Relaxed crystal structures

Sr2IBrF2 (P4mm), relaxed in r2SCAN+rVV10:
{"group": "P4mm", "cell": {"a": 4.22, "c": 8.033}, "sites": [["Sr", "1a", 0, 0, 0], ["Sr", "1b", 0.5, 0.5, 0.3332], ["I", "1a", 0, 0, 0.5372], ["Br", "1b", 0.5, 0.5, 0.8559], ["F", "2c", 0.5, 0, 0.1737]]}

SrCaCl2F2 (P4mm), relaxed in r2SCAN+rVV10:
{"group": "P4mm", "cell": {"a": 3.981, "c": 6.866}, "sites": [["Ca", "1a", 0, 0, 0], ["Sr", "1b", 0.5, 0.5, 0.3958], ["Cl", "1a", 0, 0, 0.5537], ["Cl", "1b", 0.5, 0.5, 0.8417], ["F", "2c", 0.5, 0, 0.1833]]}

BaCaCl2F2 (P4mm), relaxed in r2SCAN+rVV10:
{"group": "P4mm", "cell": {"a": 4.12, "c": 7.033}, "sites": [["Ca", "1a", 0, 0, 0], ["Ba", "1b", 0.5, 0.5, 0.4011], ["Cl", "1a", 0, 0, 0.5677], ["Cl", "1b", 0.5, 0.5, 0.8497], ["F", "2c", 0.5, 0, 0.1725]]}

SrCaBrClF2 (P4mm), relaxed in r2SCAN+rVV10:
{"group": "P4mm", "cell": {"a": 4.034, "c": 7.074}, "sites": [["Ca", "1a", 0, 0, 0], ["Sr", "1b", 0.5, 0.5, 0.3779], ["Br", "1a", 0, 0, 0.5559], ["Cl", "1b", 0.5, 0.5, 0.8473], ["F", "2c", 0.5, 0, 0.1776]]}

BaSrF4 (P4mm), relaxed in r2SCAN+rVV10:
{"group": "P4mm", "cell": {"a": 3.869, "c": 6.517}, "sites": [["Sr", "1a", 0, 0, 0], ["Ba", "1b", 0.5, 0.5, 0.4843], ["F", "1a", 0, 0, 0.6169], ["F", "1b", 0.5, 0.5, 0.8821], ["F", "2c", 0.5, 0, 0.2246]]}

Ba2ClF3 (P4mm), relaxed in r2SCAN+rVV10:
{"group": "P4mm", "cell": {"a": 4.273, "c": 6.861}, "sites": [["Ba", "1a", 0, 0, 0], ["Ba", "1b", 0.5, 0.5, 0.4436], ["Cl", "1a", 0, 0, 0.5633], ["F", "1b", 0.5, 0.5, 0.8425], ["F", "2c", 0.5, 0, 0.2123]]}

CsLaF4 (P4mm), relaxed in r2SCAN+rVV10:
{"group": "P4mm", "cell": {"a": 3.866, "c": 7.256}, "sites": [["La", "1a", 0, 0, 0], ["Cs", "1b", 0.5, 0.5, 0.498], ["F", "1a", 0, 0, 0.6844], ["F", "1b", 0.5, 0.5, 0.9046], ["F", "2c", 0.5, 0, 0.1838]]}
